Relaxed crystal structures

C3Sb4 (R-3m), relaxed in r2SCAN+rVV10:
{"group": "R-3m", "cell": {"a": 4.238, "c": 66.125}, "sites": [["C", "18f", 0.3333, 0, 0], ["Sb", "6c", 0, 0, 0.1135], ["Sb", "6c", 0, 0, 0.2559], ["Sb", "6c", 0, 0, 0.3874], ["Sb", "6c", 0, 0, 0.4702]]}

C3Sb4 (P-3m1), relaxed in r2SCAN+rVV10:
{"group": "P-3m1", "cell": {"a": 4.254, "c": 20.35}, "sites": [["C", "6g", 0.3333, 0, 0], ["Sb", "2d", "1/3", "2/3", 0.5576], ["Sb", "2c", 0, 0, 0.3671], ["Sb", "2d", "1/3", "2/3", 0.2513], ["Sb", "2d", "1/3", "2/3", 0.8245]]}

C3Sb4 (P-43m), relaxed in r2SCAN+rVV10:
{"group": "P-43m", "cell": {"a": 5.008}, "sites": [["C", "3c", 0, 0.5, 0.5], ["Sb", "4e", 0.2294, 0.2294, 0.2294]]}

C3Sb4 (P6/m), relaxed in r2SCAN+rVV10:
{"group": "P6/m", "cell": {"a": 9.8, "c": 3.722}, "sites": [["C", "6j", 0.05, 0.1606, 0], ["Sb", "2d", "1/3", "2/3", 0.5], ["Sb", "6j", 0.0977, 0.4018, 0]]}

C3Sb4 (P-1), relaxed in r2SCAN+rVV10:
{"group": "P-1", "cell": {"a": 4.257, "b": 4.906, "c": 59.797, "alpha": 88.83, "beta": 89.27, "gamma": 90}, "sites": [["C", "2i", 0.3334, 0, 0], ["C", "2i", 0.3334, 0.5, 0], ["C", "2i", 0.1666, 0.25, 0], ["C", "2i", 0.1666, 0.75, 0], ["C", "2i", 0.6565, -0.0136, 0.0559], ["C", "2i", -0.0101, -0.0136, 0.0559], ["C", "2i", 0.4898, 0.2364, 0.056], ["C", "2i", 0.1566, 0.2364, 0.056], ["C", "2i", 0.6566, 0.4863, 0.056], ["C", "2i", -0.0102, 0.4863, 0.056], ["C", "2i", 0.4899, 0.7364, 0.0559], ["C", "2i", 0.1565, 0.7364, 0.0559], ["Sb", "2i", 0.2552, 0.0592, 0.4721], ["Sb", "2i", 0.7552, 0.4557, 0.4721], ["Sb", "2i", 0.2636, 0.9673, 0.4249], ["Sb", "2i", 0.7636, 0.5709, 0.4249], ["Sb", "2i", 0.7737, 0.0848, 0.3691], ["Sb", "2i", 0.2737, 0.4813, 0.3691], ["Sb", "2i", 0.782, 0.9929, 0.322], ["Sb", "2i", 0.282, 0.5966, 0.322], ["Sb", "2i", 0.2918, 0.1106, 0.2661], ["Sb", "2i", 0.7918, 0.5071, 0.2661], ["Sb", "2i", 0.3002, 1.0185, 0.2191], ["Sb", "2i", 0.8002, 0.6225, 0.2191], ["Sb", "2i", 0.8103, 0.1353, 0.1632], ["Sb", "2i", 0.3103, 0.5325, 0.1632], ["Sb", "2i", 0.8186, 1.0448, 0.1163], ["Sb", "2i", 0.3186, 0.6463, 0.1162]]}

C3Sb4 (P321), relaxed in r2SCAN+rVV10:
{"group": "P321", "cell": {"a": 4.269, "c": 95.184}, "sites": [["C", "3e", 0.3333, 0, 0], ["C", "3e", 0.6667, 0, 0], ["C", "2c", 0, 0, 0.0351], ["C", "2d", "1/3", "2/3", 0.0351], ["C", "2d", "1/3", "2/3", 0.9649], ["C", "6g", 0.3333, 0, 0.0351], ["C", "6g", 0.3334, 0, 0.0702], ["C", "6g", 0.6666, 0, 0.0702], ["Sb", "2d", "1/3", "2/3", 0.5122], ["Sb", "2c", 0, 0, 0.4717], ["Sb", "2d", "1/3", "2/3", 0.4474], ["Sb", "2d", "1/3", "2/3", 0.5687], ["Sb", "2c", 0, 0, 0.407], ["Sb", "2d", "1/3", "2/3", 0.3909], ["Sb", "2d", "1/3", "2/3", 0.6334], ["Sb", "2c", 0, 0, 0.3505], ["Sb", "2d", "1/3", "2/3", 0.3261], ["Sb", "2d", "1/3", "2/3", 0.69], ["Sb", "2c", 0, 0, 0.2857], ["Sb", "2d", "1/3", "2/3", 0.2696], ["Sb", "2d", "1/3", "2/3", 0.7547], ["Sb", "2c", 0, 0, 0.2292], ["Sb", "2d", "1/3", "2/3", 0.2048], ["Sb", "2d", "1/3", "2/3", 0.8113], ["Sb", "2c", 0, 0, 0.1643], ["Sb", "2d", "1/3", "2/3", 0.1483], ["Sb", "2d", "1/3", "2/3", 0.8764], ["Sb", "2c", 0, 0, 0.1075]]}

C3Sb4 (P321), relaxed in r2SCAN+rVV10:
{"group": "P321", "cell": {"a": 4.253, "c": 20.47}, "sites": [["C", "1a", 0, 0, 0], ["C", "2d", "1/3", "2/3", 0.0004], ["C", "3e", 0.3334, 0, 0], ["Sb", "2d", "1/3", "2/3", 0.5573], ["Sb", "2c", 0, 0, 0.3678], ["Sb", "2d", "1/3", "2/3", 0.2527], ["Sb", "2d", "1/3", "2/3", 0.8226]]}

C3Sb4 (C2/m), relaxed in r2SCAN+rVV10:
{"group": "C2/m", "cell": {"a": 7.394, "b": 4.267, "c": 76.571, "beta": 90.93}, "sites": [["C", "8j", 0.0709, 0.1667, 0.4339], ["C", "8j", 0.0796, 0.3333, 0.478], ["C", "8j", 0.0871, 0.1667, 0.522], ["C", "8j", 0.0957, 0.3334, 0.5661], ["C", "8j", 0.2376, 0.3334, 0.4339], ["C", "8j", 0.2463, 0.1667, 0.478], ["Sb", "4i", 0.1063, 0, 0.6326], ["Sb", "4i", 0.1195, 0, 0.7136], ["Sb", "4i", 0.1312, 0, 0.7839], ["Sb", "4i", 0.1443, 0, 0.8644], ["Sb", "4i", 0.1559, 0, 0.9346], ["Sb", "4i", 0.1691, 0, 0.0151], ["Sb", "4i", 0.1807, 0, 0.0854], ["Sb", "4i", 0.1939, 0, 0.1659], ["Sb", "4i", 0.2055, 0, 0.2362], ["Sb", "4i", 0.2187, 0, 0.3168], ["Sb", "4i", 0.2304, 0, 0.3875], ["Sb", "4i", 0.4446, 0, 0.6632], ["Sb", "4i", 0.4562, 0, 0.7336], ["Sb", "4i", 0.4694, 0, 0.8141], ["Sb", "4i", 0.481, 0, 0.8844], ["Sb", "4i", 0.4942, 0, 0.9649]]}
